Relaxed point defects in PtK2C2 (P-3m1)

Each is one defect in a periodic cell, named by the atoms that it adds and removes. Nearby atoms may have rearranged, and its site needn't be the most stable one. Unless it was free, the lattice is the bulk crystal's, which may come from another functional.

One K vacancy (C20K19Pt10, charge -1), relaxed in r2SCAN:
49
Lattice="0 8.8869 5.2018 10.2617 0 -5.2018 -5.1309 8.8869 -5.2018" pbc="T T T"
C 5.15 8.706 -8.481
C 5.117 8.736 -7.216
C 0.034 8.973 -7.214
C 7.671 4.418 -7.125
K 2.752 10.476 -6.989
K 5.153 14.551 -6.95
K 5.103 5.847 -6.675
Pt 2.513 4.43 -5.158
Pt 5.081 8.838 -5.248
Pt 0.005 8.962 -5.249
Pt 2.545 13.329 -5.161
Pt 7.606 4.471 -5.149
K 2.502 7.428 -3.762
K 5.167 11.825 -3.767
K 2.57 16.239 -3.784
K -2.519 7.316 -3.713
K 7.65 7.465 -3.74
K 0.039 11.867 -3.737
K 5.06 2.995 -3.647
C -0.041 8.921 -3.281
C 5.094 8.906 -3.281
C 2.518 4.465 -3.188
C 7.591 4.511 -3.188
C 2.589 13.293 -3.19
C -2.442 13.413 -3.185
C -0.062 8.889 -2.015
C 5.146 8.947 -2.016
C 2.569 4.493 -1.922
C 7.597 4.504 -1.923
C 2.555 13.293 -1.923
C -2.429 13.377 -1.921
K -2.756 10.463 -1.772
K 5.109 6.001 -1.469
K 2.545 10.349 -1.482
K 0.05 14.88 -1.46
K -0.019 5.824 -1.268
K 7.84 10.403 -1.263
K 2.447 1.554 -1.211
Pt -0.051 8.869 -0.052
Pt 5.178 8.958 -0.044
Pt -2.489 13.307 0.038
Pt -5.094 17.565 -0.045
Pt 2.642 4.53 0.053
K -0.004 11.782 1.409
K 2.615 7.496 1.528
C -0.004 8.813 1.92
C 5.193 8.954 1.924
C -2.542 13.274 2.013
C 0.021 8.736 3.185

One C vacancy (C19K20Pt10, charge +2), loosely relaxed in r2SCAN:
49
Lattice="0 8.8869 5.2018 10.2617 0 -5.2018 -5.1309 8.8869 -5.2018" pbc="T T T"
Pt 5.127 8.903 -9.682
C 5.138 8.889 -7.791
C -0.026 8.878 -7.302
C 7.715 4.429 -7.153
K 5.119 5.741 -6.757
K 2.406 10.468 -6.729
K 5.143 14.832 -6.547
Pt 5.123 8.871 -5.898
Pt 2.55 4.444 -5.193
Pt 7.701 4.446 -5.189
Pt 0.001 8.89 -5.191
Pt 2.583 13.334 -5.195
K 5.095 2.965 -3.839
K 2.546 7.374 -3.781
K 5.122 11.833 -3.824
K 0.018 11.876 -3.773
K 7.685 7.364 -3.744
C 5.125 8.875 -3.677
K 2.395 16.194 -3.727
K -2.406 7.308 -3.644
C 2.567 4.449 -3.221
C 7.676 4.454 -3.225
C -2.537 13.343 -3.218
C 2.568 13.304 -3.225
C 0.025 8.889 -3.08
C 5.121 8.876 -2.387
C 2.562 4.437 -1.954
C 7.704 4.473 -1.958
C 2.538 13.318 -1.958
C -2.568 13.358 -1.951
C 0.022 8.875 -1.793
K 5.114 5.848 -1.516
K 2.588 1.512 -1.393
K 2.508 10.407 -1.424
K 7.708 10.409 -1.425
K -2.392 10.47 -1.444
K -0.019 14.783 -1.404
K 0.035 5.919 -1.328
Pt 5.127 8.885 -0.305
Pt 2.59 4.446 0.017
Pt -2.579 13.324 0.02
Pt 0.01 8.886 0.328
K 2.619 7.366 1.452
K 0.017 11.925 1.542
K 0.015 3.147 1.59
C 5.107 8.893 1.815
C -2.574 13.301 1.984
C 0.01 8.897 2.411
C 0.008 8.9 3.701

One C vacancy (C19K20Pt10, charge -2), relaxed in r2SCAN:
49
Lattice="0 8.8869 5.2018 10.2617 0 -5.2018 -5.1309 8.8869 -5.2018" pbc="T T T"
Pt 5.151 8.901 -9.793
C 5.132 8.888 -7.782
C -0.049 8.897 -7.274
C 7.74 4.385 -7.158
K 5.119 5.848 -6.864
K 2.515 10.396 -6.832
K 5.113 14.928 -6.45
Pt 5.115 8.874 -5.778
Pt 7.694 4.442 -5.192
Pt 0.007 8.885 -5.188
Pt 2.528 13.338 -5.193
K 2.63 7.44 -3.932
K 5.152 11.732 -3.922
K 5.097 2.937 -3.829
K 7.617 7.46 -3.839
K 0.004 11.831 -3.745
C 5.113 8.875 -3.633
K 2.503 16.289 -3.649
K -2.513 7.376 -3.54
C 2.559 4.445 -3.224
C 7.655 4.499 -3.225
C 2.533 13.275 -3.225
C -2.508 13.394 -3.219
C 0.046 8.877 -3.1
C 5.117 8.889 -2.334
C 2.575 4.44 -1.957
C 7.664 4.505 -1.959
C 2.513 13.266 -1.96
C -2.527 13.386 -1.954
C 0.039 8.874 -1.817
K 5.116 5.962 -1.552
K 2.549 10.328 -1.493
K -2.503 10.373 -1.526
K -0.003 14.828 -1.427
K 0.038 5.949 -1.344
K 7.772 10.308 -1.339
K 2.499 1.444 -1.241
Pt 5.111 8.892 -0.228
Pt 2.601 4.474 0.013
Pt -2.535 13.327 0.014
Pt 2.522 13.3 0.009
Pt 0.03 8.881 0.256
K 2.584 7.446 1.518
K 0.013 11.814 1.581
K 0.012 3.043 1.69
C 5.089 8.9 1.847
C -2.53 13.269 1.98
C 0.013 8.885 2.362
C 0.018 8.899 3.662

One C vacancy (C19K20Pt10, charge +1, atomic moments summing to 0.6 μB), loosely relaxed in r2SCAN:
49
Lattice="0 8.8869 5.2018 10.2617 0 -5.2018 -5.1309 8.8869 -5.2018" pbc="T T T"
Pt 5.134 8.898 -9.714
C 5.127 8.887 -7.78
C -0.035 8.883 -7.286
C 7.716 4.419 -7.153
K 5.125 5.776 -6.794
K 2.447 10.426 -6.763
K 5.132 14.864 -6.521
Pt 5.134 8.872 -5.861
Pt 2.543 4.448 -5.192
Pt 7.699 4.442 -5.187
Pt 0.004 8.886 -5.19
Pt 2.582 13.323 -5.192
K 5.134 11.788 -3.853
K 5.096 2.955 -3.824
K 2.576 7.41 -3.842
K 7.675 7.394 -3.796
K 0.016 11.862 -3.773
K 2.419 16.227 -3.694
K -2.447 7.34 -3.61
C 5.129 8.864 -3.646
C 2.564 4.452 -3.223
C 7.68 4.467 -3.222
C 2.574 13.299 -3.222
C -2.539 13.351 -3.219
C 0.035 8.888 -3.094
C 5.127 8.869 -2.358
C 2.567 4.435 -1.956
C 7.706 4.474 -1.956
C 2.541 13.31 -1.956
C -2.572 13.362 -1.953
C 0.031 8.879 -1.81
K 5.121 5.88 -1.516
K -2.419 10.438 -1.475
K 2.535 10.377 -1.433
K 7.716 10.377 -1.382
K -0.019 14.798 -1.402
K 2.556 1.482 -1.332
K 0.038 5.93 -1.348
Pt 5.116 8.876 -0.266
Pt 2.586 4.44 0.015
Pt -2.585 13.338 0.017
Pt 0.017 8.901 0.287
K 2.597 7.396 1.463
K 0.005 11.898 1.544
K 0.012 3.114 1.625
C 5.1 8.894 1.833
C -2.572 13.3 1.984
C 0.002 8.904 2.378
C 0 8.91 3.666

One C vacancy (C19K20Pt10, charge -1, atomic moments summing to 0.6 μB), loosely relaxed in r2SCAN:
49
Lattice="0 8.8869 5.2018 10.2617 0 -5.2018 -5.1309 8.8869 -5.2018" pbc="T T T"
Pt 5.138 8.901 -9.788
C 5.129 8.887 -7.78
C -0.055 8.89 -7.271
C 7.722 4.401 -7.151
K 5.123 5.858 -6.855
K 2.494 10.39 -6.813
K 5.114 14.93 -6.453
Pt 5.129 8.877 -5.786
Pt 7.7 4.438 -5.186
Pt 0.01 8.886 -5.189
Pt 2.563 13.327 -5.19
K 2.616 7.438 -3.919
K 5.148 11.728 -3.917
K 5.1 2.936 -3.825
K 7.648 7.45 -3.842
K 0.01 11.84 -3.766
K 2.474 16.274 -3.658
K -2.493 7.382 -3.558
C 5.123 8.862 -3.622
C 2.558 4.45 -3.223
C 7.672 4.488 -3.221
C 2.56 13.283 -3.222
C -2.53 13.376 -3.221
C 0.051 8.882 -3.107
C 5.122 8.869 -2.329
C 2.571 4.437 -1.956
C 7.69 4.489 -1.955
C 2.531 13.283 -1.957
C -2.558 13.377 -1.956
C 0.043 8.879 -1.825
K 5.125 5.937 -1.53
K 2.556 10.342 -1.475
K -2.478 10.388 -1.516
K 0.034 5.951 -1.351
K -0.01 14.818 -1.404
K 2.513 1.449 -1.261
K 7.744 10.323 -1.339
Pt 5.113 8.878 -0.224
Pt 2.6 4.455 0.014
Pt -2.562 13.34 0.016
Pt 2.535 13.31 0.01
Pt 0.023 8.898 0.248
K 2.578 7.431 1.498
K 0.006 11.836 1.563
K 0.004 3.037 1.681
C 5.084 8.894 1.851
C -2.556 13.288 1.987
C 0.009 8.902 2.351
C 0.008 8.91 3.645

One interstitial K atom (C20K21Pt10, charge +1), relaxed in r2SCAN:
51
Lattice="0 8.8869 5.2018 10.2617 0 -5.2018 -5.1309 8.8869 -5.2018" pbc="T T T"
Pt 5.155 8.891 -10.341
C 5.117 8.911 -8.378
C -0.065 8.85 -7.119
C 5.117 8.921 -7.112
C 7.697 4.488 -7.04
K 2.516 10.32 -6.601
K 4.924 14.723 -6.634
K 5.088 5.922 -6.516
Pt 5.139 8.912 -5.151
Pt 2.603 4.434 -5.079
Pt 7.696 4.484 -5.08
Pt -0.06 8.863 -5.138
Pt 2.486 13.26 -5.082
K 5.156 2.944 -3.704
K 2.554 7.442 -3.725
K 7.69 7.451 -3.67
K -0.076 11.838 -3.709
K 2.577 16.268 -3.726
K 5.143 11.884 -3.641
C -0.043 8.909 -3.174
C 5.15 8.922 -3.187
C 7.666 4.436 -3.114
C 2.591 4.495 -3.112
C 2.554 13.277 -3.114
C -2.593 13.467 -3.108
K -2.604 7.456 -3.004
C 7.613 4.372 -1.851
C 5.176 8.929 -1.921
C -0.061 8.951 -1.909
C 2.574 4.544 -1.847
C 2.615 13.285 -1.849
C -2.595 13.46 -1.841
K 2.559 1.713 -1.462
K 5.161 5.945 -1.47
K 2.564 10.388 -1.492
K 0.149 14.721 -1.477
K 0 5.93 -1.402
K 7.729 10.419 -1.39
K -2.617 10.533 -1.313
K -2.594 16.323 -1.152
Pt 5.17 8.909 0.043
Pt -0.059 8.951 0.049
Pt 2.55 4.547 0.121
Pt -2.59 13.447 0.135
K 2.552 7.515 0.89
K -0.001 2.978 1.513
K -0.009 11.914 1.493
C 0.018 8.917 2.022
C 5.101 8.86 2.017
C -2.568 13.393 2.098
C 0.032 8.892 3.289

One interstitial Pt atom (C20K20Pt11, charge +2), loosely relaxed in r2SCAN:
51
Lattice="0 8.8869 5.2018 10.2617 0 -5.2018 -5.1309 8.8869 -5.2018" pbc="T T T"
C 5.747 9.004 -8.652
C 5.356 8.882 -7.422
C 0.013 8.99 -7.418
C 7.679 4.154 -7.047
K 2.525 10.527 -6.619
K 5.2 14.794 -6.573
K 5.047 5.705 -6.465
Pt 5.068 8.795 -5.499
Pt -0.297 9.034 -5.476
Pt 7.719 4.311 -5.087
Pt 2.48 4.507 -5.084
Pt 2.581 13.42 -5.089
Pt -2.547 9.348 -4.079
K 5.137 3.033 -3.758
K 7.645 7.334 -3.718
K 2.307 7.495 -3.731
K 5.046 11.794 -3.714
K -0.076 11.952 -3.702
K 2.757 16.379 -3.724
C 5.017 8.823 -3.509
C -0.56 9.026 -3.462
C 7.749 4.446 -3.122
C 2.539 4.572 -3.116
C 2.524 13.398 -3.122
C -2.532 13.48 -3.102
K -2.562 6.802 -2.82
C -0.283 8.916 -2.203
C 5.074 8.885 -2.237
C 7.742 4.516 -1.855
C 2.473 13.374 -1.854
K 2.58 1.79 -1.805
C 2.593 4.628 -1.85
C -2.557 13.422 -1.836
K 5.155 5.938 -1.426
K 7.789 10.26 -1.421
K 2.519 10.468 -1.422
K -0.08 14.867 -1.404
K 0.03 5.755 -1.2
K -2.632 10.529 -1.139
Pt -0.064 8.844 -0.27
Pt 5.167 8.929 -0.252
Pt 2.604 4.621 0.121
Pt -2.598 13.247 0.135
K -0.005 11.848 1.427
K 0.148 3.017 1.516
K 2.635 7.496 1.539
C -0.003 8.853 1.705
C 5.219 8.966 1.714
C -2.603 12.999 2.09
C 0.085 8.879 2.975
Pt 0.393 8.952 4.91

One interstitial Pt atom (C20K20Pt11, charge -2), loosely relaxed in r2SCAN:
51
Lattice="0 8.8869 5.2018 10.2617 0 -5.2018 -5.1309 8.8869 -5.2018" pbc="T T T"
C 5.15 8.888 -8.407
C 7.674 4.445 -7.144
C -0.043 8.892 -7.136
C 5.069 8.879 -7.14
K 5.107 5.93 -6.661
K 2.483 10.344 -6.565
K 5.137 14.874 -6.61
Pt 7.67 4.48 -5.177
Pt -0.148 8.938 -5.174
Pt 5.074 8.878 -5.168
Pt -4.982 8.977 -5.17
Pt 2.58 13.349 -5.182
Pt -2.524 10.375 -4.816
K 5.189 3.012 -3.674
K -2.562 7.391 -3.671
K 2.51 7.377 -3.72
K 7.684 7.457 -3.701
K 5.157 11.823 -3.731
K 2.618 16.322 -3.707
K 0.012 11.858 -3.6
C 2.553 4.412 -3.217
C 7.69 4.494 -3.212
C -0.02 8.863 -3.205
C 5.108 8.871 -3.203
C -2.572 13.305 -3.215
C 2.599 13.322 -3.216
K 2.556 1.443 -2.492
C 2.556 4.374 -1.946
C 7.693 4.478 -1.944
C 0.036 8.858 -1.936
C 5.145 8.889 -1.934
C 2.578 13.304 -1.947
C -2.574 13.353 -1.946
K -2.577 10.346 -1.595
K 2.576 10.333 -1.52
K 0.038 5.889 -1.389
K 5.063 5.905 -1.369
K 7.753 10.348 -1.366
K -0.007 14.846 -1.407
Pt 2.547 4.264 0.017
Pt 0.032 8.874 0.032
Pt 5.152 8.909 0.031
Pt -2.593 13.33 0.026
Pt 2.55 13.284 0.013
K 2.583 7.28 1.45
K -0.086 11.869 1.466
K -0.017 2.973 1.568
C -0.002 8.872 2
C 5.155 8.885 1.998
C -2.593 13.323 1.99
C 0.042 8.909 3.269

One interstitial Pt atom (C20K20Pt11, charge +1, atomic moments summing to 0.8 μB), loosely relaxed in r2SCAN:
51
Lattice="0 8.8869 5.2018 10.2617 0 -5.2018 -5.1309 8.8869 -5.2018" pbc="T T T"
C 5.721 8.999 -8.661
C 5.333 8.873 -7.435
C 0.055 8.989 -7.425
C 7.674 4.189 -7.036
K 2.553 10.512 -6.639
K 5.196 14.82 -6.563
K 5.021 5.701 -6.485
Pt 5.062 8.792 -5.498
Pt -0.241 9.036 -5.483
Pt 7.722 4.345 -5.077
Pt 2.47 4.472 -5.077
Pt 2.585 13.422 -5.08
Pt -2.544 9.34 -4.095
K 5.136 3.02 -3.747
K 7.641 7.367 -3.695
K 2.314 7.493 -3.75
K 5.056 11.776 -3.728
K -0.075 11.922 -3.711
K 2.766 16.4 -3.727
C 5.016 8.81 -3.511
C -0.524 9.008 -3.476
C 2.537 4.537 -3.109
C 7.753 4.462 -3.111
C 2.515 13.384 -3.112
C -2.532 13.49 -3.093
K -2.572 6.902 -2.648
C -0.253 8.899 -2.221
C 5.071 8.879 -2.242
K 2.591 1.724 -1.817
C 7.745 4.524 -1.845
C 2.6 4.588 -1.845
C 2.454 13.343 -1.847
C -2.56 13.442 -1.828
K 2.505 10.425 -1.452
K 5.153 5.946 -1.418
K 7.774 10.268 -1.422
K -0.075 14.883 -1.392
K 0.048 5.75 -1.24
K -2.62 10.534 -1.188
Pt -0.073 8.837 -0.275
Pt 5.159 8.942 -0.257
Pt 2.616 4.612 0.126
Pt -2.598 13.285 0.148
K -0.03 11.824 1.431
K 0.151 3.006 1.491
K 2.635 7.512 1.529
C -0.023 8.842 1.702
C 5.244 8.962 1.709
C -2.608 13.064 2.101
C 0.049 8.882 2.97
Pt 0.348 8.973 4.905

One interstitial Pt atom (C20K20Pt11, charge -1, atomic moments summing to 0.6 μB), relaxed in r2SCAN:
51
Lattice="0 8.8869 5.2018 10.2617 0 -5.2018 -5.1309 8.8869 -5.2018" pbc="T T T"
C 5.18 8.926 -8.41
C 7.672 4.433 -7.145
C -0.069 8.919 -7.138
C 5.073 8.896 -7.146
K 5.109 5.932 -6.651
K 2.475 10.377 -6.557
K 5.154 14.881 -6.596
Pt 7.663 4.472 -5.175
Pt 5.056 8.872 -5.173
Pt -4.948 8.995 -5.177
Pt -0.179 8.978 -5.172
Pt 2.592 13.367 -5.177
Pt -2.567 10.389 -4.812
K 5.193 3.006 -3.705
K 2.485 7.396 -3.734
K 7.673 7.455 -3.72
K 5.15 11.824 -3.734
K 2.637 16.344 -3.725
K -2.561 7.37 -3.64
K 0.038 11.87 -3.606
C 2.543 4.412 -3.211
C 7.68 4.507 -3.208
C -0.049 8.889 -3.208
C 5.083 8.87 -3.206
C -2.56 13.251 -3.21
C 2.606 13.353 -3.211
K 2.56 1.438 -2.509
C 2.556 4.338 -1.945
C 7.699 4.498 -1.941
C 0.031 8.839 -1.942
C 5.13 8.881 -1.938
C -2.564 13.33 -1.945
C 2.57 13.326 -1.944
K -2.573 10.338 -1.569
K 2.577 10.343 -1.502
K 0.027 5.848 -1.394
K 5.078 5.898 -1.403
K 7.752 10.354 -1.361
K -0.008 14.866 -1.405
Pt 2.567 4.233 0.023
Pt 0.045 8.831 0.026
Pt 5.146 8.882 0.03
Pt -2.582 13.326 0.026
Pt 2.54 13.309 0.021
K -0.09 11.842 1.45
K 2.599 7.247 1.458
K -0.038 2.989 1.617
C 0.029 8.843 1.992
C 5.145 8.884 2
C -2.587 13.309 1.992
C 0.075 8.914 3.26

One interstitial C atom (C21K20Pt10, charge -2), loosely relaxed in r2SCAN:
51
Lattice="0 8.8869 5.2018 10.2617 0 -5.2018 -5.1309 8.8869 -5.2018" pbc="T T T"
C 5.15 8.992 -8.441
K 4.942 12.004 -8.257
C 0.125 8.753 -7.156
C 5.098 8.942 -7.17
C 7.649 4.502 -7.142
K 5.114 5.979 -6.677
K 2.536 10.365 -6.558
K 5.161 14.99 -6.505
Pt 2.631 4.37 -5.151
Pt 7.595 4.547 -5.16
Pt 0.149 8.764 -5.191
Pt 5.1 8.918 -5.193
Pt 2.584 13.364 -5.154
K -0.015 11.757 -3.859
K 5.205 2.93 -3.792
K -2.511 7.488 -3.789
K 2.619 7.304 -3.701
K 7.69 7.508 -3.704
K 5.185 11.854 -3.681
K 2.656 16.349 -3.741
C 2.629 4.344 -3.175
C 7.598 4.572 -3.188
C 0.104 8.795 -3.213
C 5.115 8.901 -3.228
C -2.599 13.222 -3.235
C 2.609 13.304 -3.183
K 2.726 1.32 -2.278
C 5.126 8.886 -1.956
C -2.577 13.324 -1.964
C 2.569 4.294 -1.902
C 7.652 4.545 -1.917
C 0.057 8.793 -1.942
C 2.621 13.285 -1.91
K -2.543 10.362 -1.708
K 2.552 10.333 -1.515
K 0.049 14.692 -1.464
K 0.009 5.793 -1.382
K 5.053 5.848 -1.432
K 7.756 10.422 -1.303
Pt 0.368 0.529 0.023
Pt 2.28 3.803 0.027
Pt 0.042 8.817 0.024
Pt 5.135 8.826 0.013
Pt -2.576 13.371 0.018
C 1.468 2.087 0.063
K 2.582 7.172 1.343
K -0.02 11.836 1.611
C 5.203 8.772 1.978
C 0.047 8.861 2.01
C -2.574 13.388 1.989
C 0.067 8.968 3.279

K in place of one Pt atom (C20K21Pt9, charge +1), relaxed in r2SCAN:
50
Lattice="0 8.8869 5.2018 10.2617 0 -5.2018 -5.1309 8.8869 -5.2018" pbc="T T T"
C 5.123 8.905 -8.449
K 5.001 11.971 -8.313
C -0.141 8.841 -7.233
C 5.058 8.87 -7.185
C 7.671 4.401 -7.144
K 5.073 5.858 -6.572
K 2.422 10.357 -6.523
K 5.095 15.142 -6.281
Pt -0.215 8.843 -5.28
Pt 7.715 4.487 -5.172
Pt 5.035 8.839 -5.218
K -3.349 9.975 -5.249
Pt 2.563 13.377 -5.173
K 5.268 3.033 -3.767
K 2.441 7.342 -3.779
K 0 11.825 -3.769
K 7.716 7.478 -3.712
K 5.109 11.794 -3.644
K 2.549 16.293 -3.572
K -2.58 7.267 -3.29
C 5.084 8.838 -3.26
C -0.141 8.86 -3.33
C 2.532 4.352 -3.211
C 7.703 4.565 -3.205
C -2.624 13.169 -3.211
C 2.548 13.319 -3.208
C -0.025 8.842 -2.07
C 5.154 8.879 -1.997
C -2.68 13.291 -1.95
C 2.537 4.264 -1.946
C 7.707 4.547 -1.938
C 2.519 13.281 -1.942
K 2.565 10.322 -1.702
K 5.063 5.899 -1.454
K -0.088 14.741 -1.402
K 0.061 5.813 -1.334
K -2.574 10.348 -1.3
K 7.87 10.316 -1.178
Pt 0.072 8.862 -0.114
Pt 2.519 4.223 0.019
Pt 5.14 8.885 -0.04
Pt 2.518 13.244 0.025
Pt -2.714 13.332 0.021
K 2.561 7.146 1.418
K -0.185 11.891 1.418
C 0.078 8.897 1.838
C 5.111 8.851 1.911
C -2.662 13.295 1.994
K 2.618 10.34 2.062
C 0.062 8.984 3.097

K in place of one C atom (C19K21Pt10, charge +1, atomic moments summing to 1.1 μB), loosely relaxed in r2SCAN:
50
Lattice="0 8.8869 5.2018 10.2617 0 -5.2018 -5.1309 8.8869 -5.2018" pbc="T T T"
Pt 5.131 8.903 -9.906
C 5.126 8.878 -7.921
K 5.151 5.85 -7.734
C -0.054 8.917 -7.391
C 7.724 4.442 -7.235
K 2.494 10.427 -6.815
K 5.14 14.931 -6.632
Pt 5.13 8.816 -5.951
Pt 7.686 4.494 -5.271
Pt -0.032 8.955 -5.313
Pt 2.62 13.345 -5.264
K 5.131 6.002 -4.422
K 5.168 11.655 -4.038
K 5.064 2.807 -3.806
K 2.409 7.558 -3.822
K 0.01 11.903 -3.771
K -2.421 7.438 -3.712
K 7.852 7.57 -3.74
C 5.13 8.806 -3.737
K 2.449 16.322 -3.717
C 2.604 4.54 -3.299
C 7.637 4.535 -3.297
C 2.603 13.306 -3.303
C -2.581 13.39 -3.29
C 0.001 8.995 -3.227
C 5.132 8.814 -2.449
C 2.592 4.521 -2.031
C 7.679 4.529 -2.03
C 2.559 13.344 -2.038
C -2.592 13.4 -2.024
C 0.032 8.981 -1.946
K -2.493 10.439 -1.586
K 2.582 10.425 -1.496
K -0.029 14.849 -1.463
K 0.01 6.008 -1.382
K 7.744 10.396 -1.379
K 2.492 1.53 -1.332
K 5.137 5.881 -1.125
Pt 5.113 8.866 -0.344
Pt 2.551 4.497 -0.054
Pt -2.583 13.364 -0.057
Pt 2.566 13.394 -0.076
Pt 0.053 8.993 0.126
K 2.55 7.46 1.451
K 0.027 11.938 1.48
K -0.024 3.072 1.573
C 5.088 8.882 1.731
C -2.554 13.319 1.903
C 0.043 8.979 2.229
C 0.014 8.946 3.514

K in place of one C atom (C19K21Pt10, charge -1), loosely relaxed in r2SCAN:
50
Lattice="0 8.8869 5.2018 10.2617 0 -5.2018 -5.1309 8.8869 -5.2018" pbc="T T T"
Pt 5.144 8.902 -9.944
C 5.124 8.886 -7.932
K 5.147 5.849 -7.697
C -0.077 8.918 -7.427
C 7.748 4.422 -7.213
K 2.513 10.418 -6.867
K 5.132 14.941 -6.598
Pt 5.122 8.804 -5.947
Pt -0.031 8.963 -5.343
Pt 7.69 4.489 -5.25
Pt 2.58 13.355 -5.242
K 5.139 6.02 -4.377
K 5.177 11.633 -4.066
K 2.447 7.602 -3.893
K 5.074 2.801 -3.843
C 5.11 8.816 -3.796
K -0.004 11.879 -3.76
K -2.457 7.452 -3.671
K 7.814 7.626 -3.737
K 2.478 16.366 -3.692
C 2.603 4.536 -3.281
C 7.629 4.553 -3.277
C 0.008 8.985 -3.25
C 2.567 13.292 -3.279
C -2.559 13.412 -3.268
C 5.112 8.817 -2.493
C 2.59 4.522 -2.013
C 7.656 4.547 -2.011
C 0.042 8.976 -1.969
C 2.533 13.315 -2.015
C -2.558 13.407 -2.003
K -2.526 10.395 -1.606
K 2.58 10.402 -1.538
K -0.014 14.867 -1.476
K 0.009 6.028 -1.38
K 7.783 10.37 -1.367
K 2.475 1.518 -1.314
K 5.135 5.92 -1.122
Pt 5.116 8.864 -0.379
Pt 2.554 13.377 -0.054
Pt 2.555 4.511 -0.036
Pt -2.552 13.358 -0.037
Pt 0.06 8.991 0.103
K 2.546 7.488 1.481
K 0.037 11.893 1.507
K -0.02 3.034 1.607
C 5.066 8.884 1.694
C -2.524 13.3 1.925
C 0.054 8.97 2.214
C 0.032 8.938 3.512

K in place of one C atom (C19K21Pt10, charge +2, atomic moments summing to 0.6 μB), loosely relaxed in r2SCAN:
50
Lattice="0 8.8869 5.2018 10.2617 0 -5.2018 -5.1309 8.8869 -5.2018" pbc="T T T"
Pt 5.123 8.904 -9.861
C 5.132 8.868 -7.934
K 5.148 5.839 -7.716
C -0.049 8.908 -7.405
C 7.711 4.46 -7.232
K 2.44 10.46 -6.795
K 5.154 14.889 -6.652
Pt 5.128 8.82 -6.011
Pt 7.664 4.499 -5.271
Pt -0.04 8.953 -5.313
Pt 2.632 13.357 -5.267
K 5.128 6.001 -4.403
K 5.163 11.681 -4.016
K 5.067 2.805 -3.857
K 2.386 7.532 -3.762
C 5.133 8.816 -3.767
K 0.016 11.906 -3.773
K -2.366 7.41 -3.739
K 7.864 7.535 -3.68
K 2.402 16.29 -3.721
C 2.611 4.54 -3.301
C 7.637 4.532 -3.299
C 2.617 13.312 -3.304
C -2.589 13.373 -3.29
C 0.008 8.997 -3.214
C 5.132 8.823 -2.479
C 2.586 4.52 -2.033
C 7.691 4.532 -2.033
C -2.595 13.385 -2.024
C 2.572 13.356 -2.039
C 0.036 8.977 -1.931
K -2.441 10.459 -1.556
K 2.555 10.447 -1.478
K -0.028 14.833 -1.458
K 2.534 1.547 -1.387
K 0.005 5.999 -1.364
K 7.723 10.431 -1.425
K 5.134 5.847 -1.101
Pt 5.106 8.856 -0.384
Pt 2.536 4.486 -0.054
Pt -2.6 13.367 -0.054
Pt 2.576 13.407 -0.079
Pt 0.045 8.986 0.166
K 2.562 7.439 1.439
K -0.025 3.113 1.538
K 0.038 11.975 1.477
C 5.088 8.878 1.715
C -2.564 13.326 1.906
C 0.051 8.985 2.256
C 0.023 8.95 3.542

Pt in place of one K atom (C20K19Pt11, charge +1), loosely relaxed in r2SCAN:
50
Lattice="0 8.8869 5.2018 10.2617 0 -5.2018 -5.1309 8.8869 -5.2018" pbc="T T T"
C 5.314 9.419 -8.4
C 7.592 4.524 -7.19
C 0.13 8.869 -7.168
C 5.211 9.123 -7.148
K 2.696 10.606 -6.936
K 5.067 5.996 -6.632
Pt 2.541 4.437 -5.177
Pt 7.522 4.554 -5.218
Pt 0.136 8.875 -5.195
Pt 5.119 8.964 -5.225
Pt 2.388 13.432 -5.197
K 5.051 2.946 -3.762
K -2.555 7.582 -3.773
K -0.115 11.789 -3.788
K 5.051 11.958 -3.823
K 2.698 16.377 -3.818
K 2.576 7.398 -3.746
Pt -4.011 11.162 -3.736
K 7.635 7.473 -3.639
C 2.507 4.423 -3.213
C 7.461 4.564 -3.241
C 0.106 8.852 -3.212
C 5.101 8.944 -3.245
C -2.933 12.815 -3.177
C 2.475 13.389 -3.226
C 7.436 4.583 -1.973
C 5.133 8.921 -1.975
C -2.67 13.136 -1.952
C 2.53 13.351 -1.957
C 2.458 4.372 -1.944
K 10.13 5.574 -1.896
C 0.109 8.797 -1.944
K 2.674 1.351 -1.547
K 4.953 5.943 -1.459
K 2.573 10.38 -1.483
K -0.101 5.832 -1.4
K 0.056 14.825 -1.413
K 7.726 10.49 -1.266
K -2.392 10.284 -1.143
Pt 0.095 0.267 0.001
Pt 2.303 4.145 -0.004
Pt 0.107 8.742 0.044
Pt 5.145 8.869 -0.009
Pt -2.548 13.388 -0.04
K 2.627 7.177 1.458
K -0.013 11.781 1.584
C -2.592 13.425 1.943
C 0.071 8.756 2.002
C 5.199 8.847 1.967
C 0.019 8.826 3.271

Pt in place of one K atom (C20K19Pt11, charge -1), loosely relaxed in r2SCAN:
50
Lattice="0 8.8869 5.2018 10.2617 0 -5.2018 -5.1309 8.8869 -5.2018" pbc="T T T"
C 5.313 9.383 -8.402
C 7.601 4.516 -7.181
C 0.12 8.899 -7.177
C 5.177 9.012 -7.179
K 5.033 14.451 -7.082
K 2.767 10.607 -6.999
K 5.065 5.965 -6.649
Pt 7.514 4.549 -5.199
Pt 0.117 8.903 -5.211
Pt 5.076 8.892 -5.225
Pt 2.412 13.425 -5.191
K -2.577 7.574 -3.76
Pt -4.016 11.165 -3.758
K -0.142 11.812 -3.769
K 5.11 11.926 -3.832
K 2.716 16.364 -3.816
K 5.043 2.961 -3.695
K 2.566 7.389 -3.75
K 7.626 7.473 -3.638
C 5.081 8.929 -3.251
C 2.527 4.453 -3.208
C 7.453 4.566 -3.229
C 0.092 8.865 -3.23
C -2.918 12.833 -3.163
C 2.5 13.351 -3.223
C 7.438 4.58 -1.963
C 0.08 8.809 -1.963
C 5.129 8.937 -1.984
C -2.604 13.204 -1.971
C 2.54 13.319 -1.955
C 2.499 4.438 -1.939
K 2.598 1.4 -1.487
K 2.552 10.371 -1.501
K -0.09 5.82 -1.369
K 4.954 5.965 -1.414
K 0.061 14.833 -1.423
K -2.474 10.321 -1.189
K 7.754 10.491 -1.243
Pt 0.067 0.197 -0.019
Pt 2.338 4.208 -0.004
Pt 0.081 8.754 0.016
Pt 5.154 8.909 -0.009
Pt 2.541 13.32 0.018
Pt -2.497 13.409 -0.021
K 2.61 7.197 1.486
K 0.005 11.774 1.573
C 0.041 8.725 1.987
C 5.201 8.875 1.96
C -2.56 13.427 1.957
C -0.012 8.76 3.255
